Relaxed crystal structures

CuGaTe2 (I-42d), no spin, relaxed in HSE06+D3:
{"group": "I-42d", "cell": {"a": 5.962, "c": 11.811}, "sites": [["Cu", "4a", 0, 0, 0], ["Ga", "4b", 0, 0, 0.5], ["Te", "8d", 0.2419, 0.25, 0.125]]}

Cs2CdTe2 (Ibam), relaxed in HSE06+D3:
{"group": "Ibam", "cell": {"a": 7.813, "b": 15.047, "c": 7.281}, "sites": [["Cs", "8j", 0.1728, 0.3561, 0], ["Cd", "4a", 0, 0, 0.25], ["Te", "8j", 0.1926, 0.1056, 0]]}

CsNdCdTe3 (Cmcm), relaxed in HSE06+D3:
{"group": "Cmcm", "cell": {"a": 4.5, "b": 16.305, "c": 11.825}, "sites": [["Cs", "4c", 0, 0.2527, 0.25], ["Nd", "4a", 0, 0, 0], ["Cd", "4c", 0, 0.541, 0.25], ["Te", "4c", 0, 0.933, 0.25], ["Te", "8f", 0, 0.3688, 0.5498]]}
